Relaxed structures: I41/amd Mo2N(001) on Pnma NiSi(111)

6 cells of Mo2N(001) on 3 of NiSi(111), with [110] along [1-10]; the film is strained by +4.5% and +0.3% in the plane and −1.8% along its normal. The learned potential PET-MAD placed the film on the substrate, for up to three pairs of terminations. DFT then relaxed up to 6 Å on each side of the interface, with the rest of the substrate held and the rest of the film rigid, and the same atoms of each slab alone.

The interface (72 Mo, 36 N, 60 Ni and 60 Si atoms), relaxed in r2SCAN+rVV10:
228
Lattice="6.0976 0 0 0.6468 18.679 0 0 0 35.84" pbc="T T F"
Ni 2.74 0.942 6.572
Ni 0.923 7.168 6.572
Ni 5.203 13.395 6.572
Si 4.907 1.406 6.862
Si 3.09 7.633 6.862
Si 1.273 13.859 6.862
Si 0.888 5.046 7.048
Si 5.169 11.272 7.048
Si 3.352 17.498 7.048
Si 3.219 4.424 7.191
Ni 4.796 6.068 7.181
Si 1.402 10.65 7.191
Ni 2.979 12.294 7.181
Si 5.683 16.877 7.191
Ni 1.162 18.521 7.181
Ni 5.401 3.553 7.443
Ni 3.584 9.779 7.443
Ni 1.767 16.006 7.443
Si 1.106 2.139 7.518
Si 5.387 8.365 7.518
Si 3.57 14.591 7.518
Ni 3.313 2.45 8.379
Ni 1.496 8.677 8.379
Ni 5.777 14.903 8.379
Ni 2.422 6.186 8.589
Ni 0.605 12.412 8.589
Ni 4.886 18.639 8.589
Si 0.356 0.308 9.34
Si 4.637 6.534 9.34
Si 2.82 12.761 9.34
Ni 0.259 5 9.486
Ni 4.54 11.226 9.486
Ni 2.723 17.453 9.486
Si 4.959 3.247 9.698
Si 2.502 4.207 9.702
Si 3.142 9.473 9.698
Si 0.685 10.433 9.702
Si 1.325 15.7 9.698
Si 4.966 16.66 9.702
Ni 1.093 2.459 9.87
Ni 5.373 8.685 9.87
Ni 3.556 14.911 9.87
Si 2.802 0.918 10.06
Si 0.985 7.145 10.06
Si 5.266 13.371 10.06
Ni 5.034 1.245 10.814
Ni 3.217 7.471 10.814
Ni 1.4 13.697 10.814
Ni 4.192 4.991 11.077
Ni 2.376 11.217 11.077
Ni 6.656 17.443 11.077
Si 0.335 5.287 11.785
Si 4.616 11.514 11.785
Si 2.799 17.74 11.785
Ni 2.044 3.76 11.996
Ni 6.324 9.986 11.996
Ni 4.508 16.212 11.996
Si 0.635 1.997 12.139
Si 4.916 8.223 12.139
Si 3.099 14.449 12.139
Si 4.292 3 12.198
Si 2.475 9.226 12.198
Si 0.658 15.453 12.198
Ni 2.884 1.237 12.342
Ni 1.067 7.463 12.342
Ni 5.347 13.69 12.342
Si 2.776 5.936 12.553
Si 0.959 12.162 12.553
Si 5.239 18.388 12.553
Ni 5.017 6.247 13.243
Ni 3.194 12.454 13.236
Ni 0.737 0.035 13.264
Ni 6.031 3.746 13.504
Ni 4.179 9.979 13.509
Ni 2.383 16.216 13.533
Si 6.424 10.298 14.276
Si 4.715 16.491 14.258
Ni 3.835 2.503 14.441
Si 2.051 4.014 14.454
Ni 2.025 8.77 14.509
Si 2.438 14.183 14.559
Si 0.604 7.003 14.667
Si 4.277 7.988 14.664
Si 4.848 13.269 14.689
Ni 6.36 15.001 14.678
Ni 4.715 0.035 14.786
Si 2.376 0.755 14.774
Si 6.108 1.794 14.757
Ni 1.024 12.464 14.824
Si 4.595 4.716 14.885
Ni 2.844 6.247 14.913
Si 2.804 10.97 14.982
Si 1.09 17.235 15.082
Ni 5.059 11.282 15.732
Ni 3.417 17.447 15.74
Ni 3.96 15.024 15.941
Ni 0.695 5.144 15.989
Ni 5.941 8.789 15.992
Ni 1.538 2.313 16.322
Si 3.698 3.093 16.614
Ni 1.765 14.082 16.746
Si 2.045 9.22 16.778
Ni 5.163 1.532 16.929
Si 5.387 17.89 16.934
Ni 4.394 5.283 16.994
Ni 3.826 7.795 16.966
Ni 1.633 18.466 16.991
Ni 2.765 11.503 17.137
Si 5.806 14.794 17.123
Si 0.504 12.234 17.169
Si 2.294 6.316 17.414
Si 4.417 9.906 17.381
Si 5.907 6.902 17.451
Si 2.666 16.3 17.526
Si 5.954 3.643 17.743
Ni 2.141 4.15 17.763
Si 2.951 0.791 17.901
Si 3.562 13.483 17.93
Ni 0.489 10.135 18.028
Ni 6.617 16.496 18.25
N 3.518 16.422 19.146
Mo 4.817 11.713 19.192
N 6.012 6.908 19.29
Mo 1.382 2.226 19.362
Mo 1.604 8.272 19.396
N 2.892 3.78 19.492
Mo 4.364 5.218 19.514
Mo 1.758 14.557 19.494
Mo 4.944 17.913 19.515
Mo 4.529 2.261 19.608
Mo 4.697 8.678 19.636
N 6.353 13.162 19.59
Mo 4.911 14.772 19.584
Mo 2.026 18.081 19.639
N 5.942 0.774 19.66
N 3.238 10.112 19.68
Mo 1.873 11.671 19.678
Mo 1.536 5.444 19.807
Mo 6.289 10.078 21.236
Mo 2.916 0.821 21.341
Mo 5.988 3.866 21.302
Mo 3.173 7.01 21.324
Mo 3.384 13.23 21.307
Mo 6.561 16.372 21.27
Mo 3.573 16.518 21.326
Mo 6.264 7.193 21.407
N 1.756 8.649 21.439
N 4.898 11.737 21.352
N 1.486 2.418 21.456
Mo 3.149 3.977 21.54
N 4.707 5.566 21.52
N 1.996 14.914 21.497
Mo 6.524 13.379 21.56
N 5.102 17.974 21.563
Mo 6.05 0.913 21.665
Mo 3.353 10.216 21.675
Mo 4.551 2.383 23.292
Mo 1.618 5.533 23.262
Mo 4.779 8.634 23.28
N 6.395 10.235 23.341
Mo 1.841 11.721 23.28
Mo 5.028 14.875 23.261
Mo 2.024 17.96 23.265
N 2.999 0.877 23.393
N 6.171 4.018 23.366
N 3.234 7.111 23.385
N 3.457 13.373 23.377
N 6.596 16.445 23.357
Mo 1.808 8.713 23.549
Mo 4.927 11.8 23.5
Mo 1.537 2.461 23.554
Mo 4.745 5.582 23.588
Mo 2.006 14.904 23.573
Mo 5.182 18.057 23.598
Mo 6.102 0.923 25.151
Mo 3.161 4.036 25.151
Mo 6.318 7.149 25.151
Mo 3.377 10.263 25.151
Mo 6.533 13.376 25.151
Mo 3.592 16.489 25.151
N 4.468 2.316 25.336
N 1.527 5.429 25.336
N 4.683 8.542 25.336
N 1.742 11.656 25.336
N 4.899 14.769 25.336
N 1.958 17.882 25.336
Mo 2.958 0.825 25.433
Mo 6.115 3.938 25.433
Mo 3.174 7.051 25.433
Mo 6.33 10.164 25.433
Mo 3.389 13.277 25.433
Mo 6.546 16.39 25.433
N 5.92 0.743 27.194
Mo 1.504 2.4 27.235
N 2.979 3.857 27.194
Mo 4.661 5.513 27.235
N 6.136 6.97 27.194
Mo 1.72 8.626 27.235
N 3.195 10.083 27.194
Mo 4.876 11.739 27.235
N 6.351 13.196 27.194
Mo 1.935 14.852 27.235
N 3.41 16.309 27.194
Mo 5.092 17.965 27.235
Mo 4.599 2.443 27.414
Mo 1.658 5.556 27.414
Mo 4.814 8.669 27.414
Mo 1.873 11.782 27.414
Mo 5.03 14.895 27.414
Mo 2.089 18.009 27.414
Mo 2.95 0.836 29.031
Mo 6.107 3.949 29.031
Mo 3.166 7.063 29.031
Mo 6.322 10.176 29.031
Mo 3.381 13.289 29.031
Mo 6.538 16.402 29.031
Mo 0.088 0.993 29.142
Mo 3.244 4.106 29.142
Mo 0.303 7.219 29.142
Mo 3.46 10.332 29.142
Mo 0.519 13.445 29.142
Mo 3.675 16.559 29.142
N 1.594 2.505 29.39
N 4.751 5.618 29.39
N 1.81 8.732 29.39
N 4.966 11.845 29.39
N 2.025 14.958 29.39
N 5.182 18.071 29.39

The strained slab of I41/amd Mo2N(001) alone (72 Mo and 36 N atoms), relaxed in r2SCAN+rVV10:
108
Lattice="6.0976 0 0 0.6468 18.679 0 0 0 24" pbc="T T F"
N 5.967 0.912 6.939
N 3.023 4.023 6.936
N 6.179 7.136 6.937
N 3.236 10.247 6.936
N 6.392 13.36 6.938
N 3.452 16.474 6.938
Mo 1.422 2.438 7.193
Mo 4.57 5.544 7.193
Mo 1.63 8.66 7.193
Mo 4.783 11.768 7.194
Mo 1.843 14.883 7.194
Mo 4.999 17.994 7.194
Mo 4.537 2.507 7.326
Mo 1.591 5.623 7.326
Mo 4.749 8.733 7.327
Mo 1.806 11.848 7.328
Mo 4.964 14.96 7.327
Mo 2.023 18.077 7.327
Mo 2.949 0.947 8.904
Mo 6.104 4.06 8.904
Mo 3.161 7.171 8.904
Mo 6.317 10.284 8.904
Mo 3.377 13.398 8.904
Mo 6.534 16.511 8.904
Mo 5.977 0.94 9.072
Mo 3.035 4.051 9.07
Mo 6.192 7.164 9.071
Mo 3.251 10.278 9.071
Mo 6.409 13.392 9.072
Mo 3.468 16.506 9.072
N 1.524 2.562 9.167
N 4.68 5.675 9.166
N 1.74 8.789 9.166
N 4.897 11.904 9.166
N 1.957 15.017 9.166
N 5.113 18.13 9.167
Mo 4.526 2.512 10.91
Mo 1.585 5.624 10.91
Mo 4.74 8.737 10.91
Mo 1.8 11.85 10.91
Mo 4.956 14.963 10.91
Mo 2.017 18.076 10.91
N 2.962 0.973 11.006
N 6.118 4.085 11.005
N 3.177 7.198 11.005
N 6.334 10.312 11.006
N 3.393 13.425 11.006
N 6.55 16.539 11.006
Mo 1.428 2.454 11.224
Mo 4.585 5.568 11.224
Mo 1.644 8.681 11.224
Mo 4.801 11.794 11.224
Mo 1.86 14.907 11.224
Mo 5.016 18.02 11.224
Mo 5.978 0.926 12.788
Mo 3.037 4.039 12.788
Mo 6.194 7.152 12.788
Mo 3.253 10.265 12.788
Mo 6.409 13.378 12.788
Mo 3.468 16.491 12.788
N 4.344 2.319 12.972
N 1.403 5.432 12.972
N 4.559 8.545 12.972
N 1.618 11.658 12.972
N 4.775 14.771 12.972
N 1.834 17.884 12.972
Mo 2.834 0.827 13.069
Mo 5.991 3.94 13.069
Mo 3.05 7.054 13.069
Mo 6.206 10.167 13.069
Mo 3.265 13.28 13.069
Mo 6.422 16.393 13.069
N 5.796 0.746 14.83
N 2.855 3.859 14.83
N 6.012 6.972 14.83
N 3.071 10.086 14.83
N 6.227 13.199 14.83
N 3.286 16.312 14.83
Mo 1.38 2.402 14.871
Mo 4.537 5.515 14.871
Mo 1.596 8.629 14.871
Mo 4.753 11.742 14.871
Mo 1.811 14.855 14.871
Mo 4.968 17.968 14.871
Mo 4.475 2.445 15.05
Mo 1.534 5.558 15.05
Mo 4.69 8.672 15.05
Mo 1.749 11.785 15.05
Mo 4.906 14.898 15.05
Mo 1.965 18.011 15.05
Mo 2.826 0.839 16.667
Mo 5.983 3.952 16.667
Mo 3.042 7.065 16.667
Mo 6.199 10.178 16.667
Mo 3.257 13.291 16.667
Mo 6.414 16.405 16.667
Mo 6.061 0.995 16.779
Mo 3.12 4.109 16.779
Mo 6.277 7.222 16.779
Mo 3.336 10.335 16.779
Mo 6.492 13.448 16.779
Mo 3.551 16.561 16.779
N 1.47 2.508 17.026
N 4.627 5.621 17.026
N 1.686 8.734 17.026
N 4.842 11.847 17.026
N 1.901 14.961 17.026
N 5.058 18.074 17.026

The interface (72 Mo, 36 N, 60 Ni and 60 Si atoms), relaxed in r2SCAN+rVV10:
228
Lattice="6.0976 0 0 0.6468 18.679 0 0 0 38.4" pbc="T T F"
Ni 1.601 3.507 7.659
Ni 5.882 9.733 7.659
Ni 4.065 15.959 7.659
Ni 2.669 1.095 8.056
Ni 0.852 7.321 8.056
Ni 5.133 13.548 8.056
Si 4.823 1.474 8.419
Si 3.006 7.7 8.419
Si 1.189 13.927 8.419
Si 0.762 5.252 8.719
Si 5.043 11.479 8.719
Si 3.226 17.705 8.719
Si 3.239 4.412 8.773
Ni 4.702 6.112 8.787
Si 1.422 10.638 8.773
Ni 2.885 12.338 8.787
Si 5.703 16.864 8.773
Ni 1.069 18.565 8.787
Ni 5.396 3.598 9.075
Ni 3.579 9.825 9.075
Ni 1.762 16.051 9.075
Si 1.026 2.068 9.211
Si 5.306 8.295 9.211
Si 3.49 14.521 9.211
Ni 3.312 2.448 10.011
Ni 1.495 8.675 10.011
Ni 5.776 14.901 10.011
Ni 2.393 6.184 10.14
Ni 0.576 12.41 10.14
Ni 4.857 18.637 10.14
Si 0.337 0.284 10.977
Si 4.617 6.51 10.977
Si 2.801 12.736 10.977
Ni 0.26 5.004 11.115
Ni 4.541 11.231 11.115
Ni 2.724 17.457 11.115
Si 4.96 3.248 11.312
Si 2.504 4.221 11.305
Si 3.143 9.474 11.312
Si 0.687 10.447 11.305
Si 1.326 15.7 11.312
Si 4.968 16.673 11.305
Ni 1.095 2.46 11.485
Ni 5.375 8.686 11.485
Ni 3.558 14.913 11.485
Si 2.808 0.916 11.675
Si 0.991 7.143 11.675
Si 5.272 13.369 11.675
Ni 5.029 1.246 12.431
Ni 3.212 7.473 12.431
Ni 1.395 13.699 12.431
Ni 4.19 4.987 12.699
Ni 2.373 11.213 12.699
Ni 6.654 17.44 12.699
Si 0.335 5.287 13.404
Si 4.616 11.514 13.404
Si 2.799 17.74 13.404
Ni 2.044 3.76 13.615
Ni 6.324 9.986 13.615
Ni 4.508 16.212 13.615
Si 0.635 1.997 13.758
Si 4.292 3 13.818
Si 4.916 8.223 13.758
Si 2.475 9.226 13.818
Si 3.099 14.449 13.758
Si 0.658 15.453 13.818
Ni 2.884 1.237 13.961
Ni 1.067 7.463 13.961
Ni 5.347 13.69 13.961
Si 0.929 12.151 14.167
Si 5.223 18.365 14.184
Si 2.772 5.93 14.256
Ni 3.179 12.469 14.844
Ni 0.744 0.031 14.897
Ni 5.033 6.245 14.877
Ni 6.015 3.765 15.075
Ni 4.194 9.97 15.122
Ni 2.346 16.223 15.133
Si 6.439 10.254 15.904
Si 4.588 16.457 15.953
Ni 3.852 2.556 16.112
Si 2.072 4.088 16.055
Ni 2.059 8.739 16.125
Si 2.482 14.208 16.236
Si 2.406 0.855 16.283
Si 6.111 1.824 16.29
Si 0.645 6.953 16.309
Si 4.321 7.987 16.314
Si 4.852 13.237 16.315
Ni 6.333 14.951 16.275
Ni 4.681 0.047 16.429
Ni 1.02 12.445 16.42
Si 4.651 4.702 16.533
Ni 2.889 6.237 16.598
Si 2.792 10.94 16.555
Si 0.879 17.141 16.574
Ni 5.061 11.239 17.338
Ni 3.126 17.522 17.336
Ni 6.04 8.74 17.649
Ni 0.813 5.131 17.737
Ni 4.095 14.948 17.715
Ni 1.631 2.568 17.796
Ni 1.737 13.911 18.337
Si 2.077 9.233 18.432
Ni 5.563 1.525 18.498
Si 3.772 3.023 18.46
Ni 4.515 5.247 18.611
Ni 3.855 7.715 18.599
Ni 2.847 11.366 18.701
Si 0.623 11.885 18.732
Ni 0.766 17.571 18.738
Si 4.758 18.509 18.669
Si 1.685 0.497 18.836
Si 6.13 15.387 18.888
Si 4.571 9.814 18.99
Si 2.53 16.054 18.965
Si 2.458 6.06 19.081
Si 6.021 6.882 19.105
Si 6.045 3.644 19.289
Si 3.526 13.305 19.474
Mo 1.185 2.014 20.742
Mo 1.582 8.134 20.657
Mo 4.885 11.564 20.704
N 3.28 16.201 20.66
Mo 1.698 14.508 20.95
Mo 5.013 17.494 20.939
Mo 4.298 1.915 20.952
N 2.648 3.43 20.995
Mo 4.09 4.829 20.989
N 5.983 6.769 20.968
Mo 4.864 14.586 21.005
N 5.753 0.458 21.146
Mo 1.249 5.101 21.053
N 3.045 9.782 21.129
Mo 1.726 11.335 21.096
N 6.321 13.041 21.116
Mo 4.579 8.411 21.151
Mo 1.772 17.669 21.152
Mo 2.719 0.427 22.727
Mo 5.728 3.5 22.721
Mo 2.936 6.631 22.73
Mo 6.153 9.789 22.725
Mo 3.191 12.87 22.715
N 1.572 8.297 22.832
N 4.708 11.408 22.827
Mo 3.312 16.072 22.796
Mo 6.44 16.108 22.787
N 1.261 2.053 22.877
N 4.594 5.301 22.912
Mo 2.829 3.559 23.004
Mo 6.081 6.771 23.043
N 1.77 14.502 23.02
N 4.862 17.6 22.998
Mo 5.794 0.524 23.119
Mo 3.124 9.865 23.136
Mo 6.324 12.969 23.095
Mo 4.305 2.021 24.738
Mo 1.387 5.145 24.709
Mo 4.577 8.251 24.722
Mo 1.632 11.408 24.735
Mo 4.839 14.472 24.726
Mo 1.82 17.645 24.722
N 2.771 0.493 24.819
N 5.947 3.637 24.802
N 3.034 6.76 24.813
N 6.19 9.883 24.819
N 3.246 13.002 24.809
N 6.375 16.077 24.844
Mo 1.545 8.293 24.943
Mo 1.283 2.051 24.984
Mo 4.509 5.204 24.987
Mo 4.744 11.447 24.951
Mo 1.728 14.474 25.044
Mo 4.937 17.659 25.036
Mo 5.859 0.521 26.602
Mo 2.918 3.634 26.602
Mo 6.074 6.747 26.602
Mo 3.133 9.86 26.602
Mo 6.29 12.974 26.602
Mo 3.349 16.087 26.602
N 4.224 1.914 26.786
N 1.284 5.027 26.786
N 4.44 8.14 26.786
N 1.499 11.254 26.786
N 4.656 14.367 26.786
N 1.715 17.48 26.786
Mo 2.715 0.423 26.883
Mo 5.871 3.536 26.883
Mo 2.93 6.649 26.883
Mo 6.087 9.762 26.883
Mo 3.146 12.875 26.883
Mo 6.302 15.989 26.883
N 5.677 0.341 28.644
N 2.736 3.455 28.644
N 5.892 6.568 28.644
N 2.951 9.681 28.644
N 6.108 12.794 28.644
N 3.167 15.907 28.644
Mo 1.261 1.998 28.685
Mo 4.418 5.111 28.685
Mo 1.476 8.224 28.685
Mo 4.633 11.337 28.685
Mo 1.692 14.45 28.685
Mo 4.849 17.563 28.685
Mo 4.355 2.041 28.864
Mo 1.415 5.154 28.864
Mo 4.571 8.267 28.864
Mo 1.63 11.38 28.864
Mo 4.787 14.493 28.864
Mo 1.846 17.607 28.864
Mo 2.707 0.434 30.482
Mo 5.863 3.547 30.482
Mo 2.922 6.66 30.482
Mo 6.079 9.774 30.482
Mo 3.138 12.887 30.482
Mo 6.295 16 30.482
Mo 5.942 0.591 30.593
Mo 3.001 3.704 30.593
Mo 6.158 6.817 30.593
Mo 3.217 9.93 30.593
Mo 6.373 13.043 30.593
Mo 3.432 16.157 30.593
N 1.351 2.103 30.841
N 4.507 5.216 30.841
N 1.566 8.33 30.841
N 4.723 11.443 30.841
N 1.782 14.556 30.841
N 4.939 17.669 30.841
